Relaxed structures: P-3m1 Ge2Sb2Te5(0001) on P63/mmc MoS2(0001)

4 cells of Ge2Sb2Te5(0001) on 7 of MoS2(0001), with [1-210] along [5-4-10]; the film is strained by −1.0% and −1.0% in the plane and +1.1% along its normal. The learned potential PET-MAD placed the film on the substrate, for up to three pairs of terminations. DFT then relaxed up to 6 Å on each side of the interface, with the rest of the substrate held and the rest of the film rigid, and the same atoms of each slab alone.

The strained slab of P-3m1 Ge2Sb2Te5(0001) alone (16 Ge, 16 Sb and 40 Te atoms), relaxed in r2SCAN+rVV10:
72
Lattice="-1.5874 8.2483 0 -6.3495 -5.4989 0 0 0 46.08" pbc="T T F"
Te -3.775 -3.216 7.098
Te -0.602 -0.467 7.1
Te -4.571 0.908 7.099
Te -1.396 3.658 7.1
Sb -6.142 -3.635 8.821
Sb -2.97 -0.886 8.822
Sb -6.938 0.489 8.823
Sb -3.764 3.239 8.823
Te -5.365 -1.383 10.854
Te -2.191 1.367 10.853
Te -6.159 2.742 10.854
Te -2.985 5.491 10.854
Ge -3.771 -3.193 12.543
Ge -0.596 -0.444 12.543
Ge -4.565 0.931 12.543
Ge -1.39 3.68 12.543
Te -6.152 -3.652 14.281
Te -2.977 -0.902 14.281
Te -6.946 0.472 14.281
Te -3.771 3.222 14.281
Ge -5.358 -1.36 16.019
Ge -2.184 1.389 16.019
Ge -6.152 2.764 16.019
Ge -2.977 5.513 16.019
Te -3.771 -3.193 17.696
Te -0.596 -0.444 17.696
Te -4.565 0.931 17.696
Te -1.39 3.68 17.696
Sb -6.152 -3.652 19.748
Sb -2.977 -0.902 19.748
Sb -6.946 0.472 19.748
Sb -3.771 3.222 19.748
Te -5.358 -1.36 21.469
Te -2.184 1.389 21.469
Te -6.152 2.764 21.469
Te -2.977 5.513 21.469
Te -3.771 -3.193 24.614
Te -0.596 -0.444 24.614
Te -4.565 0.931 24.614
Te -1.39 3.68 24.614
Sb -6.152 -3.652 26.335
Sb -2.977 -0.902 26.335
Sb -6.946 0.472 26.335
Sb -3.771 3.222 26.335
Te -5.358 -1.36 28.387
Te -2.184 1.389 28.387
Te -6.152 2.764 28.387
Te -2.977 5.513 28.387
Ge -3.771 -3.193 30.064
Ge -0.596 -0.444 30.064
Ge -4.565 0.931 30.064
Ge -1.39 3.68 30.064
Te -6.152 -3.652 31.802
Te -2.977 -0.902 31.802
Te -6.946 0.472 31.802
Te -3.771 3.222 31.802
Ge -5.358 -1.36 33.54
Ge -2.184 1.389 33.54
Ge -6.152 2.764 33.54
Ge -2.977 5.513 33.54
Te -3.772 -3.191 35.214
Te -0.598 -0.442 35.214
Te -4.566 0.933 35.214
Te -1.391 3.683 35.214
Sb -6.152 -3.645 37.25
Sb -2.977 -0.895 37.25
Sb -6.945 0.479 37.25
Sb -3.771 3.229 37.25
Te -5.359 -1.357 38.974
Te -2.184 1.392 38.974
Te -6.153 2.767 38.974
Te -2.978 5.516 38.974
